Relaxed surfaces of WRe3 (P-6m2)

Miller indices refer to the conventional cell with roughly a = 2.8 Å, c = 9.1 Å. A slab's termination, or an adsorbate's site, needn't be the most stable one. Unless it was free, the lattice is the bulk crystal's, which may come from another functional.

A (0001) slab (6 Re and 2 W atoms), relaxed in r2SCAN with the first 4 atoms held:
8
Lattice="2.7626 0 0 -1.3813 2.3925 0 0 0 30.7685" pbc="T T F"
W 0 0 11.929
Re 0 1.595 14.28
Re 0 0 16.489
Re 0 1.595 18.698
Re 0 0 7.467
Re 0 1.595 9.543
W 0 0 21.015
Re 0 1.595 23.277

A (10-10) slab (21 Re and 7 W atoms), relaxed in r2SCAN with the first 12 atoms held:
28
Lattice="2.7626 0 0 0 9.1187 0 0 0 29.8925" pbc="T T F"
W 0 0 12.155
Re 0 4.559 12.155
Re 1.381 2.35 12.953
Re 1.381 6.768 12.953
W 1.381 0 14.548
Re 1.381 4.559 14.548
Re 0 2.35 15.345
Re 0 6.768 15.345
W 0 0 16.94
Re 0 4.559 16.94
Re 1.381 2.35 17.738
Re 1.381 6.768 17.738
W 0 0 7.488
Re 0 4.559 7.492
Re 1.381 2.344 8.155
Re 1.381 6.775 8.155
Re 1.381 4.559 9.741
W 1.381 0 9.784
Re 0 2.358 10.539
Re 0 6.76 10.539
W 1.381 0 19.388
Re 1.381 4.559 19.358
Re 0 2.325 20.131
Re 0 6.794 20.131
Re 0 4.559 21.708
W 0 0 21.85
Re 1.381 2.328 22.361
Re 1.381 6.79 22.361

A (11-20) slab (24 Re and 8 W atoms), relaxed in r2SCAN:
32
Lattice="4.785 0 0 0 9.1187 0 0 0 24.4092" pbc="T T F"
W 0.017 0 7.5
Re 1.524 2.278 7.548
Re 0.146 4.559 7.534
Re 1.524 6.841 7.548
W 2.312 0 8.627
Re 4.048 2.375 8.656
Re 2.364 4.559 8.689
Re 4.048 6.744 8.656
W 4.741 0 10.121
Re 1.588 2.315 10.119
Re 0.041 4.559 10.143
Re 1.588 6.804 10.119
W 2.353 0 11.475
Re 3.992 2.373 11.468
Re 2.406 4.559 11.483
Re 3.992 6.746 11.468
W 4.745 0 12.934
Re 1.6 2.373 12.942
Re 0.014 4.559 12.926
Re 1.6 6.746 12.942
W 2.348 0 14.288
Re 3.98 2.315 14.291
Re 2.434 4.559 14.266
Re 3.98 6.804 14.291
Re 4.756 4.559 15.721
W 4.704 0 15.782
Re 1.655 2.375 15.753
Re 1.655 6.744 15.753
W 2.41 0 16.91
Re 3.917 2.278 16.862
Re 2.539 4.559 16.875
Re 3.917 6.841 16.862

A (10-11) slab (21 Re and 7 W atoms), relaxed in r2SCAN with the first 12 atoms held:
28
Lattice="2.7626 0 0 1.3813 9.4274 0 0 0 29.9571" pbc="T T F"
Re 2.763 3.196 11.998
Re 1.381 0.857 12.209
W 2.763 7.606 13.155
Re 1.381 5.13 13.33
Re 1.381 2.589 14.313
Re 2.763 0.25 14.523
W 1.381 6.999 15.47
Re 2.763 4.523 15.645
Re 2.763 1.981 16.627
Re 2.763 9.07 16.838
W 2.763 6.391 17.784
Re 1.381 3.916 17.959
Re 2.762 4.303 7.499
Re 1.381 2.008 7.689
W 2.764 8.791 8.428
Re 1.381 6.316 8.633
Re 1.381 3.752 9.67
Re 2.763 1.442 9.918
W 1.382 8.232 10.784
Re 2.762 5.762 10.969
Re 1.382 1.347 18.976
Re 1.382 8.448 19.174
W 1.381 5.806 20.082
Re 2.763 3.333 20.275
Re 2.763 0.753 21.291
Re 2.763 7.824 21.457
W 2.762 5.19 22.334
Re 1.382 2.798 22.426
